Relaxed surfaces of SrMgF4 (Cmc21)

Miller indices refer to the conventional cell with roughly a = 3.9 Å, b = 14.5 Å, c = 5.6 Å. A slab's termination, or an adsorbate's site, needn't be the most stable one. Unless it was free, the lattice is the bulk crystal's, which may come from another functional.

A (010) slab (16 F, 4 Mg and 4 Sr atoms), relaxed in r2SCAN+rVV10:
24
Lattice="3.9317 0 0 0 5.5757 0 0 0 28.2914" pbc="T T F"
F 0 1.326 7.74
F 0 4.191 8.317
Sr 1.966 0.039 8.569
Mg 0 2.54 9.285
F 1.966 2.444 9.389
F 0 0.71 10.183
F 0 3.432 11.046
F 1.966 5.185 11.746
Mg 0 5.281 11.826
Sr 1.966 2.768 12.789
F 0 1.286 12.942
F 0 4.185 13.466
F 1.966 1.397 14.826
F 1.966 4.073 15.349
Sr 0 5.556 15.502
F 0 2.397 16.545
Mg 1.966 2.494 16.466
F 1.966 0.644 17.245
F 1.966 3.498 18.108
F 0 5.232 18.903
Mg 1.966 5.328 19.007
Sr 0 2.827 19.723
F 1.966 1.404 19.975
F 1.966 4.114 20.551

A (010) slab (24 F, 6 Mg and 6 Sr atoms), relaxed in r2SCAN+rVV10 with the first 14 atoms held:
36
Lattice="3.9317 0 0 0 5.5757 0 0 0 35.4231" pbc="T T F"
F 0 4.221 13.46
F 1.966 1.434 14.832
F 1.966 4.098 15.39
Sr 0 0.017 15.475
F 0 2.41 16.517
Mg 1.966 2.514 16.5
F 1.966 0.646 17.227
F 1.966 3.434 18.196
F 0 5.197 18.906
Mg 1.966 5.302 18.923
Sr 0 2.805 19.948
F 1.966 1.311 20.033
F 1.966 4.221 20.591
F 0 1.434 21.963
F 0 1.354 7.731
F 0 4.22 8.31
Sr 1.966 0.068 8.557
Mg 0 2.569 9.278
F 1.966 2.472 9.378
F 0 0.738 10.173
F 0 3.459 11.041
F 1.966 5.213 11.74
Mg 0 5.311 11.814
Sr 1.966 2.797 12.797
F 0 1.313 12.936
F 0 4.101 22.487
Sr 1.966 0.009 22.626
Mg 0 2.523 23.609
F 1.966 2.425 23.683
F 0 0.671 24.382
F 0 3.526 25.25
F 1.966 5.26 26.046
Mg 0 5.357 26.145
Sr 1.966 2.856 26.866
F 0 1.432 27.113
F 0 4.142 27.692
